Relaxed structures: Si0.8125Ge0.125Sn0.0625/Si0.875Ge0.125 on Si0.875Ge0.125(001)

Each layer is strained to the substrate's lattice, and an alloy is one quasirandom cell.

Bulk Si0.8125Ge0.125Sn0.0625, strained in its (001) plane (Si0.8125Ge0.125Sn0.0625), relaxed in r2SCAN+rVV10:
{"group": "Pm", "cell": {"a": 7.72, "b": 7.72, "c": 11.143, "beta": 90.0}, "sites": [["Ge", "1a", 0.2647, 0, 0.9284], ["Ge", "1b", 0.2531, 0.5, 0.4399], ["Ge", "1b", 0.2531, 0.5, 0.9358], ["Ge", "1b", 0.9934, 0.5, 0.062], ["Si", "1a", 0.504, 0, 0.0626], ["Si", "1a", 0.5146, 0, 0.5708], ["Si", "1a", 0.736, 0, 0.9287], ["Si", "1a", 0.7493, 0, 0.439], ["Si", "1a", 0.9847, 0, 0.571], ["Si", "1b", 0.5041, 0.5, 0.5638], ["Si", "1b", 0.5056, 0.5, 0.0616], ["Si", "1b", 0.7462, 0.5, 0.9357], ["Si", "1b", 0.7475, 0.5, 0.4401], ["Si", "1b", 0.9963, 0.5, 0.5636], ["Si", "2c", 0.2524, 0.2521, 0.8061], ["Si", "2c", 0.2535, 0.264, 0.3047], ["Si", "2c", 0.5035, 0.254, 0.6867], ["Si", "2c", 0.5043, 0.2521, 0.1849], ["Si", "2c", 0.7469, 0.254, 0.8125], ["Si", "2c", 0.747, 0.2521, 0.3169], ["Si", "2c", 0.996, 0.2521, 0.6894], ["Si", "2c", 0.9964, 0.2639, 0.1964], ["Sn", "1a", 0.2499, 0, 0.4376], ["Sn", "1a", 0.9973, 0, 0.064]]}

A superlattice of the two layers (11 Ge, 81 Si and 4 Sn atoms), relaxed in r2SCAN:
96
Lattice="7.7202 0 0 0 7.7202 0 0 0 33.0779" pbc="T T T"
Sn 7.717 0.002 0.725
Si 3.861 3.919 0.71
Si 7.718 3.87 0.721
Ge 3.862 7.653 0.71
Si 1.947 3.894 2.079
Si 5.773 3.895 2.082
Si 2.036 7.688 2.201
Si 5.684 7.687 2.206
Si 2.045 1.954 3.404
Si 5.675 1.955 3.406
Si 1.941 5.767 3.545
Si 5.779 5.766 3.549
Sn 0 1.927 4.877
Ge 3.86 1.953 4.916
Si 0.001 5.783 4.907
Si 3.859 5.77 4.911
Si 3.86 3.893 6.29
Si 3.86 7.689 6.286
Si 0 3.968 6.364
Si 0 7.604 6.367
Si 1.959 3.886 7.655
Si 5.761 3.886 7.655
Si 1.946 7.689 7.682
Si 5.775 7.689 7.682
Si 1.945 1.947 8.981
Si 5.775 1.947 8.981
Si 1.958 5.767 9.051
Si 5.762 5.767 9.051
Ge 0 2.039 10.342
Si 0 5.685 10.347
Ge 3.86 1.952 10.42
Si 3.86 5.76 10.417
Si 0.001 3.891 11.829
Si 3.86 3.903 11.815
Ge 3.859 7.668 11.823
Sn 0.001 7.699 11.86
Si 1.949 3.893 13.186
Si 5.772 3.893 13.184
Si 2.044 7.692 13.328
Si 5.676 7.692 13.324
Si 2.043 1.963 14.525
Si 5.678 1.963 14.522
Si 1.953 5.76 14.659
Si 5.767 5.761 14.655
Sn 7.719 1.933 15.996
Ge 3.862 1.97 16.033
Si 3.863 5.759 16.039
Si 7.718 5.781 15.998
Si 3.864 3.891 17.443
Si 3.862 7.696 17.384
Si 7.716 3.98 17.472
Si 7.719 7.595 17.461
Si 1.935 3.893 18.783
Si 5.785 3.891 18.8
Si 1.946 7.687 18.768
Si 5.775 7.69 18.774
Si 1.903 1.931 20.077
Si 5.818 1.925 20.099
Si 1.955 5.789 20.164
Si 5.766 5.796 20.174
Si 0.011 1.931 21.467
Ge 3.85 1.933 21.466
Si 0.005 5.79 21.484
Si 3.856 5.786 21.539
Si 0.03 0.002 22.814
Si 0.006 3.859 22.837
Si 3.855 3.866 22.883
Si 3.83 7.714 22.861
Si 1.916 -0.001 24.213
Ge 5.804 0.025 24.19
Si 5.802 3.839 24.2
Si 1.918 3.863 24.221
Si 1.899 1.926 25.557
Si 5.821 1.95 25.579
Si 1.921 5.796 25.578
Ge 5.797 5.771 25.601
Si 0.006 1.931 26.946
Ge 3.855 1.922 26.93
Si 0.029 5.791 26.969
Si 3.83 5.801 26.954
Si 0.005 0.005 28.311
Si 0.011 3.857 28.301
Si 3.849 3.88 28.286
Si 3.855 7.704 28.339
Si 1.945 3.858 29.641
Si 5.775 3.864 29.619
Si 1.92 0.005 29.687
Si 5.8 7.719 29.677
Si 1.925 1.957 31.013
Si 5.794 1.959 30.996
Si 1.932 5.766 31.006
Si 5.788 5.763 31
Si 7.715 2.052 32.331
Si 7.719 5.678 32.328
Ge 3.864 1.957 32.421
Si 3.861 5.758 32.353
